Relaxed structures: Fddd RuAl2(111) on P63/mmc BN(0001)

2 cells of RuAl2(111) on 8 of BN(0001), with [10-1] along [11-20]; the film is strained by +1.1% and −3.9% in the plane and +1.2% along its normal. The learned potential PET-MAD placed the film on the substrate, for up to three pairs of terminations. DFT then relaxed up to 6 Å on each side of the interface, with the rest of the substrate held and the rest of the film rigid, and the same atoms of each slab alone.

The interface (48 Al, 48 B, 48 N and 24 Ru atoms), relaxed in r2SCAN+rVV10:
168
Lattice="-5.0046 0 0 2.5023 -8.6682 0 0 0 56" pbc="T T F"
N -1.235 -7.946 7.492
N 1.268 -7.946 7.492
B -2.486 -7.223 7.492
B 0.017 -7.223 7.492
N -2.486 -5.779 7.492
N 0.017 -5.779 7.492
B -1.234 -5.056 7.492
B 1.268 -5.056 7.492
N -3.737 -3.611 7.492
N -1.235 -3.611 7.492
B -2.486 -2.889 7.492
B 0.017 -2.889 7.492
N -2.486 -1.444 7.492
N 0.017 -1.444 7.492
B -3.737 -0.722 7.492
B -1.234 -0.722 7.492
B -1.261 -7.955 10.815
B 1.242 -7.955 10.815
N -2.512 -7.233 10.815
N -0.01 -7.233 10.815
B -2.512 -5.788 10.815
B -0.01 -5.788 10.815
N -1.261 -5.066 10.815
N 1.241 -5.066 10.815
B -3.763 -3.621 10.815
B -1.261 -3.621 10.815
N -2.512 -2.898 10.815
N -0.01 -2.898 10.815
B -2.512 -1.454 10.815
B -0.01 -1.454 10.815
N -3.763 -0.732 10.815
N -1.261 -0.732 10.815
N -1.251 -7.946 14.184
N 1.251 -7.946 14.184
B -2.502 -7.223 14.184
B 0 -7.223 14.184
N -2.502 -5.779 14.184
N 0 -5.779 14.184
B -1.251 -5.056 14.184
B 1.251 -5.056 14.184
N -3.753 -3.612 14.184
N -1.251 -3.612 14.184
B -2.502 -2.889 14.184
B 0 -2.889 14.184
N -2.502 -1.445 14.184
N 0 -1.445 14.184
B -3.753 -0.722 14.184
B -1.251 -0.722 14.184
B -1.251 -7.946 17.42
B 1.251 -7.946 17.42
N -2.502 -7.223 17.42
N 0 -7.223 17.42
B -2.502 -5.779 17.42
B 0 -5.779 17.42
N -1.251 -5.056 17.42
N 1.251 -5.056 17.42
B -3.753 -3.612 17.42
B -1.251 -3.612 17.42
N -2.502 -2.889 17.42
N 0 -2.889 17.42
B -2.502 -1.445 17.42
B 0 -1.445 17.42
N -3.753 -0.722 17.42
N -1.251 -0.722 17.42
N -1.26 -7.936 20.682
N 1.242 -7.936 20.682
B -2.511 -7.214 20.683
B -0.009 -7.213 20.684
N -2.513 -5.769 20.684
N -0.01 -5.768 20.684
B -1.262 -5.047 20.687
B 1.241 -5.046 20.687
N -3.763 -3.602 20.687
N -1.261 -3.602 20.689
B -2.512 -2.879 20.686
B -0.01 -2.879 20.687
N -2.511 -1.435 20.684
N -0.008 -1.435 20.684
B -3.762 -0.713 20.684
B -1.26 -0.712 20.685
B -1.273 -7.925 23.944
B 1.228 -7.927 23.927
N -0.022 -7.202 23.927
B -0.021 -5.756 23.938
N 1.228 -5.035 23.922
B -0.023 -1.422 23.939
N -3.776 -0.7 23.931
N -1.273 -0.701 23.907
N -2.526 -7.202 23.955
B -2.526 -5.755 23.951
N -1.273 -5.035 23.955
B -3.779 -3.595 23.97
B -1.269 -3.593 23.97
N -2.524 -2.866 23.999
N -0.022 -2.868 23.964
B -2.524 -1.416 23.952
Al 1.159 -7.176 27.087
Al -2.608 -2.842 27.079
Al -1.131 -5.304 27.699
Al 0.124 -0.969 27.703
Ru 1.392 -4.918 28.153
Ru -2.358 -0.586 28.153
Ru -2.322 -7.498 29.096
Ru -1.071 -3.164 29.089
Al 0.138 -6.943 29.39
Al -3.613 -2.61 29.389
Al -2.167 -5.229 30.216
Al -0.915 -0.895 30.217
Al 0.315 -4.625 30.649
Al -3.438 -0.292 30.649
Al 1.642 -7.211 31.511
Al -2.111 -2.877 31.511
Ru -0.855 -6.691 31.87
Ru 0.396 -2.357 31.87
Ru -3.261 -4.957 32.757
Ru -2.01 -0.623 32.757
Al -0.755 -4.438 33.077
Al -4.508 -0.104 33.077
Al 0.565 -7.037 33.976
Al -3.188 -2.703 33.976
Al -1.94 -6.441 34.358
Al -0.689 -2.107 34.358
Al 0.627 -4.705 35.256
Al -3.126 -0.371 35.256
Ru 1.881 -8.525 35.577
Ru -1.872 -4.191 35.577
Ru -0.546 -6.803 36.475
Ru 0.705 -2.469 36.475
Al -3.044 -6.285 36.795
Al -1.793 -1.95 36.795
Al -0.473 -4.55 37.694
Al -4.227 -0.216 37.694
Al 0.775 -8.287 38.076
Al -2.978 -3.953 38.076
Al -1.662 -6.552 38.974
Al -0.411 -2.218 38.974
Ru 0.843 -6.037 39.295
Ru -2.911 -1.703 39.295
Ru 2.169 -8.65 40.194
Ru -1.584 -4.316 40.194
Al -0.329 -8.131 40.514
Al 0.922 -3.797 40.514
Al -2.763 -6.396 41.413
Al -1.512 -2.062 41.413
Al -0.263 -5.799 41.794
Al -4.016 -1.465 41.794
Al 1.053 -8.398 42.693
Al -2.7 -4.064 42.693
Ru -1.447 -7.883 43.013
Ru -0.196 -3.549 43.013
Ru 1.153 -6.146 43.884
Ru -2.6 -1.812 43.884
Al -1.344 -5.621 44.256
Al -0.093 -1.287 44.256
Al -0.022 -8.212 45.121
Al -3.775 -3.878 45.121
Al -2.532 -7.614 45.543
Al -1.281 -3.28 45.543
Al 0.136 -5.904 46.379
Al -3.618 -1.57 46.379
Ru -2.399 -5.337 46.661
Ru -1.147 -1.002 46.661
Ru -1.114 -7.926 47.598
Ru 0.138 -3.592 47.598
Al 1.418 -7.51 48.066
Al -2.335 -3.176 48.066
Al -0.885 -5.682 48.686
Al 0.366 -1.348 48.686

The strained slab of Fddd RuAl2(111) alone (48 Al and 24 Ru atoms), relaxed in r2SCAN+rVV10:
72
Lattice="-5.0046 0 0 2.5023 -8.6682 0 0 0 35.84" pbc="T T F"
Al 1.169 -7.154 7.109
Al -2.584 -2.82 7.109
Al -1.126 -5.291 7.74
Al 0.125 -0.957 7.74
Ru 1.4 -4.898 8.188
Ru -2.354 -0.563 8.188
Ru -2.317 -7.482 9.134
Ru -1.066 -3.148 9.134
Al 0.147 -6.927 9.423
Al -3.606 -2.593 9.423
Al -2.165 -5.214 10.256
Al -0.914 -0.88 10.255
Al 0.318 -4.609 10.685
Al -3.436 -0.276 10.685
Al 1.644 -7.197 11.548
Al -2.11 -2.863 11.548
Ru -0.853 -6.676 11.907
Ru 0.398 -2.342 11.907
Ru -3.26 -4.942 12.793
Ru -2.009 -0.608 12.793
Al -0.754 -4.424 13.113
Al -4.507 -0.089 13.113
Al 0.566 -7.023 14.012
Al -3.187 -2.689 14.012
Al -1.939 -6.426 14.393
Al -0.688 -2.092 14.393
Al 0.628 -4.691 15.292
Al -3.125 -0.357 15.292
Ru 1.882 -8.51 15.612
Ru -1.871 -4.176 15.612
Ru -0.545 -6.789 16.511
Ru 0.706 -2.454 16.511
Al -3.043 -6.27 16.831
Al -1.792 -1.936 16.831
Al -0.472 -4.535 17.73
Al -4.226 -0.201 17.73
Al 0.776 -8.272 18.112
Al -2.977 -3.938 18.112
Al -1.661 -6.537 19.01
Al -0.41 -2.203 19.01
Ru 0.844 -6.022 19.331
Ru -2.909 -1.688 19.331
Ru 2.17 -8.635 20.23
Ru -1.583 -4.301 20.23
Al -0.328 -8.116 20.55
Al 0.923 -3.782 20.55
Al -2.762 -6.381 21.449
Al -1.51 -2.047 21.449
Al -0.262 -5.785 21.83
Al -4.015 -1.45 21.83
Al 1.054 -8.383 22.729
Al -2.699 -4.049 22.729
Ru -1.446 -7.868 23.049
Ru -0.194 -3.534 23.049
Ru 1.154 -6.131 23.92
Ru -2.599 -1.797 23.92
Al -1.343 -5.607 24.291
Al -0.092 -1.272 24.291
Al -0.021 -8.197 25.157
Al -3.774 -3.863 25.157
Al -2.531 -7.599 25.579
Al -1.28 -3.265 25.579
Al 0.137 -5.889 26.415
Al -3.617 -1.555 26.415
Ru -2.398 -5.322 26.697
Ru -1.146 -0.988 26.697
Ru -1.112 -7.912 27.634
Ru 0.139 -3.578 27.634
Al 1.419 -7.495 28.102
Al -2.334 -3.161 28.102
Al -0.884 -5.667 28.722
Al 0.368 -1.333 28.722
